Relaxed structures from a DFT study of P at the Σ5 (310)[001] symmetric tilt grain boundary in bcc Mo

They can include metastable forms and reference structures, such as a clean host or a free molecule. Learned potentials proposed many of the starting structures, and made any amorphous part.

A periodic cell (Mo129P), relaxed in r2SCAN with the first 15 atoms held:
130
Lattice="7.8769 4.9818 0 -7.8769 4.9818 0 0 0 26.3914" pbc="T T T"
Mo -4.726 4.444 0
Mo -1.575 4.444 0
Mo 1.575 4.444 0
Mo 4.726 4.444 0
Mo 0 9.426 0
Mo -1.998 1.502 1.194
Mo 1.153 1.502 1.194
Mo -3.573 6.484 1.194
Mo -0.422 6.484 1.194
Mo 2.728 6.484 1.194
Mo -1.153 1.502 25.198
Mo 1.998 1.502 25.198
Mo -2.728 6.484 25.198
Mo 0.422 6.484 25.198
Mo 3.573 6.484 25.198
Mo -3.472 3.5 2.117
Mo -0.322 3.498 2.116
Mo 2.831 3.499 2.116
Mo -1.896 8.48 2.123
Mo 1.254 8.48 2.122
Mo -0.339 0.489 3.114
Mo -5.067 5.472 3.119
Mo -1.916 5.471 3.118
Mo 1.235 5.47 3.118
Mo 4.389 5.47 3.115
Mo -1.91 2.496 4.123
Mo 1.243 2.495 4.123
Mo -3.482 7.478 4.119
Mo -0.333 7.482 4.132
Mo 2.814 7.479 4.118
Mo -6.635 4.482 5.107
Mo -3.485 4.478 5.113
Mo -0.333 4.48 5.106
Mo 2.817 4.481 5.111
Mo 5.968 4.48 5.108
Mo -0.336 1.486 6.099
Mo -5.064 6.469 6.103
Mo -1.916 6.468 6.101
Mo 1.242 6.47 6.103
Mo 4.387 6.469 6.1
Mo -5.063 3.485 7.107
Mo -1.911 3.489 7.107
Mo 1.24 3.489 7.105
Mo 4.387 3.483 7.103
Mo -0.337 8.464 7.116
Mo -6.638 5.476 8.108
Mo -3.485 5.484 8.104
Mo -0.333 5.461 8.108
Mo 2.812 5.481 8.098
Mo 5.956 5.479 8.086
Mo -3.481 2.488 9.079
Mo -0.327 2.468 9.089
Mo 2.814 2.479 9.088
Mo -1.917 7.456 9.069
Mo 1.238 7.47 9.083
P -0.399 9.464 10.005
Mo -5.07 4.496 10.088
Mo -1.932 4.496 10.092
Mo 1.246 4.494 10.09
Mo 4.381 4.498 10.071
Mo -1.865 1.465 11.045
Mo 1.265 1.482 11.088
Mo -3.452 6.487 11.107
Mo -0.315 6.458 11.076
Mo 2.832 6.477 11.083
Mo -1.918 8.521 11.924
Mo 1.148 8.478 11.949
Mo -3.572 3.474 12
Mo -0.419 3.479 12.001
Mo 2.741 3.486 11.995
Mo -4.729 5.528 13.188
Mo -1.577 5.536 13.183
Mo 1.593 5.544 13.187
Mo 4.78 5.529 13.169
Mo 0.037 0.57 13.254
Mo -1.149 8.449 14.346
Mo 1.995 8.46 14.344
Mo -2.718 3.487 14.383
Mo 0.452 3.501 14.374
Mo 3.593 3.474 14.367
Mo -1.247 1.484 15.296
Mo 1.9 1.479 15.304
Mo -2.825 6.462 15.31
Mo 0.326 6.468 15.301
Mo 3.479 6.467 15.288
Mo -4.385 4.491 16.293
Mo -1.229 4.495 16.297
Mo 1.925 4.498 16.295
Mo 5.073 4.495 16.292
Mo 0.342 9.471 16.294
Mo -2.814 2.486 17.303
Mo 0.34 2.486 17.304
Mo 3.489 2.486 17.303
Mo -1.236 7.469 17.298
Mo 1.915 7.469 17.297
Mo -5.964 5.482 18.289
Mo -2.814 5.482 18.292
Mo 0.338 5.482 18.29
Mo 3.49 5.482 18.286
Mo 6.638 5.482 18.287
Mo -4.389 3.491 19.281
Mo -1.238 3.493 19.282
Mo 1.913 3.493 19.283
Mo 5.062 3.491 19.28
Mo 0.338 8.473 19.281
Mo 0.335 1.492 20.291
Mo -4.391 6.473 20.291
Mo -1.24 6.475 20.291
Mo 1.91 6.474 20.29
Mo 5.061 6.474 20.292
Mo -5.966 4.484 21.285
Mo -2.815 4.483 21.286
Mo 0.336 4.483 21.285
Mo 3.487 4.483 21.285
Mo 6.637 4.484 21.285
Mo -1.241 2.499 22.271
Mo 1.909 2.498 22.271
Mo -2.816 7.48 22.271
Mo 0.334 7.48 22.27
Mo 3.485 7.48 22.27
Mo 0.339 0.49 23.277
Mo -4.387 5.471 23.278
Mo -1.237 5.472 23.277
Mo 1.914 5.471 23.278
Mo 5.065 5.472 23.277
Mo -2.831 3.5 24.276
Mo 0.32 3.499 24.276
Mo 3.471 3.5 24.277
Mo -1.256 8.482 24.277
Mo 1.894 8.482 24.277

A slab (Mo130P), relaxed in r2SCAN with the first 15 atoms held:
131
Lattice="7.8769 4.9818 0 -7.8769 4.9818 0 0 0 37.72" pbc="T T F"
Mo -1.161 1.522 17.173
Mo 1.989 1.522 17.173
Mo -2.737 6.504 17.173
Mo 0.414 6.504 17.173
Mo 3.565 6.504 17.173
Mo -4.721 4.457 18.357
Mo -1.57 4.457 18.357
Mo 1.581 4.457 18.357
Mo 4.732 4.457 18.357
Mo 0.005 9.439 18.357
Mo -1.973 1.498 19.564
Mo 1.178 1.498 19.564
Mo -3.548 6.48 19.564
Mo -0.397 6.48 19.564
Mo 2.754 6.48 19.564
Mo -2.824 3.408 6.493
Mo 0.327 3.408 6.493
Mo 3.478 3.408 6.493
Mo -1.248 8.39 6.493
Mo 1.903 8.39 6.493
Mo -1.251 1.572 7.282
Mo 1.899 1.572 7.282
Mo -2.827 6.554 7.282
Mo 0.324 6.554 7.282
Mo 3.475 6.554 7.282
Mo -4.403 4.506 8.246
Mo -1.253 4.506 8.246
Mo 1.898 4.506 8.246
Mo 5.049 4.506 8.246
Mo 0.323 9.488 8.246
Mo -2.825 2.499 9.289
Mo 0.326 2.499 9.29
Mo 3.477 2.499 9.29
Mo -1.25 7.481 9.29
Mo 1.901 7.481 9.29
Mo -5.977 5.487 10.256
Mo -2.826 5.487 10.256
Mo 0.324 5.487 10.257
Mo 3.475 5.487 10.256
Mo 6.626 5.487 10.257
Mo -4.399 3.506 11.27
Mo -1.248 3.505 11.27
Mo 1.902 3.506 11.27
Mo 5.053 3.506 11.27
Mo 0.327 8.487 11.27
Mo 0.321 1.516 12.265
Mo -4.406 6.497 12.265
Mo -1.255 6.497 12.265
Mo 1.896 6.497 12.265
Mo 5.047 6.497 12.265
Mo -5.982 4.506 13.257
Mo -2.831 4.506 13.257
Mo 0.32 4.506 13.257
Mo 3.471 4.506 13.257
Mo 6.622 4.506 13.257
Mo -1.252 2.52 14.249
Mo 1.898 2.52 14.249
Mo -2.828 7.502 14.249
Mo 0.323 7.502 14.249
Mo 3.474 7.502 14.248
Mo 0.328 0.511 15.247
Mo -4.399 5.493 15.247
Mo -1.248 5.493 15.247
Mo 1.903 5.493 15.247
Mo 5.054 5.493 15.247
Mo -2.841 3.52 16.249
Mo 0.31 3.52 16.249
Mo 3.461 3.52 16.249
Mo -1.265 8.502 16.249
Mo 1.886 8.502 16.249
Mo -3.456 3.494 20.469
Mo -0.305 3.494 20.467
Mo 2.845 3.494 20.467
Mo -1.881 8.477 20.471
Mo 1.27 8.475 20.468
Mo -0.319 0.482 21.475
Mo -5.046 5.463 21.474
Mo -1.895 5.463 21.473
Mo 1.256 5.463 21.477
Mo 4.406 5.462 21.474
Mo -1.888 2.493 22.482
Mo 1.263 2.494 22.488
Mo -3.465 7.475 22.482
Mo -0.312 7.475 22.484
Mo 2.837 7.475 22.484
Mo -6.611 4.477 23.461
Mo -3.461 4.479 23.464
Mo -0.307 4.478 23.46
Mo 2.84 4.478 23.461
Mo 5.993 4.479 23.465
Mo -0.308 1.487 24.461
Mo -5.038 6.469 24.461
Mo -1.886 6.467 24.455
Mo 1.265 6.471 24.466
Mo 4.416 6.467 24.455
Mo -5.043 3.488 25.461
Mo -1.891 3.482 25.457
Mo 1.258 3.489 25.472
Mo 4.407 3.482 25.457
Mo -0.318 8.47 25.461
Mo -6.619 5.473 26.459
Mo -3.469 5.478 26.458
Mo -0.319 5.473 26.454
Mo 2.835 5.473 26.455
Mo 5.986 5.478 26.458
Mo -3.465 2.473 27.445
Mo -1.886 7.455 27.444
Mo -0.317 2.488 27.467
Mo 2.843 2.489 27.466
Mo 1.263 7.462 27.469
Mo -5.027 4.457 28.443
Mo -1.894 4.459 28.412
Mo 4.421 4.46 28.411
Mo -0.322 9.438 28.443
Mo 1.263 4.475 28.463
Mo 1.262 1.465 29.44
Mo -1.895 1.488 29.469
Mo -3.458 6.469 29.469
Mo -0.317 6.466 29.473
Mo 2.841 6.465 29.474
Mo -3.457 3.527 30.418
Mo -1.903 8.507 30.418
Mo -0.339 3.525 30.477
Mo 2.856 3.525 30.477
Mo 1.259 8.471 30.459
Mo -1.921 5.346 31.242
Mo 4.447 5.345 31.24
Mo 1.262 5.653 31.239
Mo -0.295 0.478 31.254
Mo -5.06 5.461 31.254
P 1.261 2.308 31.945

A slab (Mo129P), relaxed in r2SCAN with the first 15 atoms held:
130
Lattice="7.8769 4.9818 0 -7.8769 4.9818 0 0 0 37.72" pbc="T T F"
Mo -1.161 1.522 17.173
Mo 1.989 1.522 17.173
Mo -2.737 6.504 17.173
Mo 0.414 6.504 17.173
Mo 3.565 6.504 17.173
Mo -4.721 4.457 18.357
Mo -1.57 4.457 18.357
Mo 1.581 4.457 18.357
Mo 4.732 4.457 18.357
Mo 0.005 9.439 18.357
Mo -1.973 1.498 19.564
Mo 1.178 1.498 19.564
Mo -3.548 6.48 19.564
Mo -0.397 6.48 19.564
Mo 2.754 6.48 19.564
Mo -2.822 3.406 6.493
Mo 0.328 3.406 6.493
Mo 3.479 3.406 6.493
Mo -1.247 8.388 6.493
Mo 1.904 8.388 6.493
Mo -1.25 1.571 7.282
Mo 1.901 1.571 7.282
Mo -2.826 6.552 7.282
Mo 0.325 6.552 7.282
Mo 3.476 6.552 7.282
Mo -4.402 4.504 8.246
Mo -1.251 4.505 8.246
Mo 1.899 4.505 8.246
Mo 5.05 4.504 8.246
Mo 0.324 9.486 8.246
Mo -2.824 2.498 9.29
Mo 0.327 2.498 9.29
Mo 3.478 2.498 9.29
Mo -1.249 7.48 9.29
Mo 1.902 7.48 9.29
Mo -5.976 5.486 10.257
Mo -2.825 5.486 10.257
Mo 0.325 5.486 10.257
Mo 3.476 5.486 10.257
Mo 6.627 5.486 10.257
Mo -4.398 3.504 11.271
Mo -1.248 3.504 11.271
Mo 1.903 3.504 11.271
Mo 5.054 3.504 11.271
Mo 0.328 8.486 11.271
Mo 0.321 1.515 12.265
Mo -4.405 6.497 12.265
Mo -1.254 6.497 12.265
Mo 1.897 6.497 12.265
Mo 5.048 6.497 12.265
Mo -5.981 4.505 13.258
Mo -2.83 4.505 13.258
Mo 0.321 4.505 13.257
Mo 3.472 4.505 13.257
Mo 6.622 4.505 13.258
Mo -1.252 2.519 14.249
Mo 1.899 2.519 14.249
Mo -2.827 7.501 14.249
Mo 0.324 7.501 14.249
Mo 3.474 7.501 14.249
Mo 0.329 0.51 15.247
Mo -4.398 5.492 15.247
Mo -1.247 5.493 15.247
Mo 1.904 5.492 15.247
Mo 5.054 5.492 15.247
Mo 0.31 3.519 16.249
Mo 3.461 3.519 16.248
Mo -1.265 8.502 16.249
Mo 1.886 8.501 16.25
Mo -2.84 3.52 16.25
Mo -3.456 3.492 20.47
Mo -0.306 3.493 20.471
Mo 2.846 3.494 20.468
Mo -1.881 8.476 20.466
Mo 1.27 8.476 20.469
Mo -0.319 0.479 21.474
Mo -5.045 5.463 21.474
Mo -1.895 5.462 21.473
Mo 1.256 5.462 21.474
Mo 4.406 5.462 21.474
Mo -1.889 2.493 22.489
Mo 1.261 2.492 22.48
Mo -3.464 7.475 22.485
Mo -0.313 7.473 22.485
Mo 2.838 7.474 22.479
Mo -6.612 4.478 23.462
Mo -3.46 4.476 23.462
Mo -0.309 4.475 23.462
Mo 2.844 4.478 23.461
Mo 5.993 4.474 23.461
Mo -0.309 1.483 24.454
Mo -5.032 6.468 24.46
Mo -1.885 6.466 24.459
Mo 1.263 6.468 24.459
Mo 4.418 6.465 24.455
Mo -5.036 3.484 25.455
Mo -1.891 3.487 25.49
Mo 1.253 3.484 25.456
Mo 4.41 3.487 25.463
Mo -0.316 8.468 25.462
Mo -3.47 5.472 26.45
Mo -0.315 5.472 26.449
Mo -6.621 5.473 26.457
Mo 2.837 5.473 26.457
Mo 5.985 5.471 26.46
Mo -3.468 2.471 27.445
Mo -0.306 2.471 27.445
Mo 2.835 2.468 27.45
Mo 1.269 7.45 27.449
Mo -1.888 7.451 27.457
Mo -5.033 4.446 28.426
Mo 1.261 4.447 28.426
Mo 4.416 4.461 28.439
Mo -0.312 9.442 28.438
Mo -1.887 4.475 28.479
Mo -3.484 6.493 29.445
Mo -0.293 6.493 29.444
Mo -1.888 1.464 29.491
Mo 1.272 1.483 29.488
Mo 2.827 6.465 29.488
Mo -3.493 3.505 30.377
Mo -0.291 3.506 30.375
Mo 2.834 3.549 30.427
Mo 1.26 8.528 30.426
Mo -1.892 8.503 30.487
P -1.889 5.345 31.026
Mo -0.319 0.373 31.236
Mo -5.075 5.429 31.224
Mo 1.298 5.428 31.225
Mo 4.42 5.358 31.239
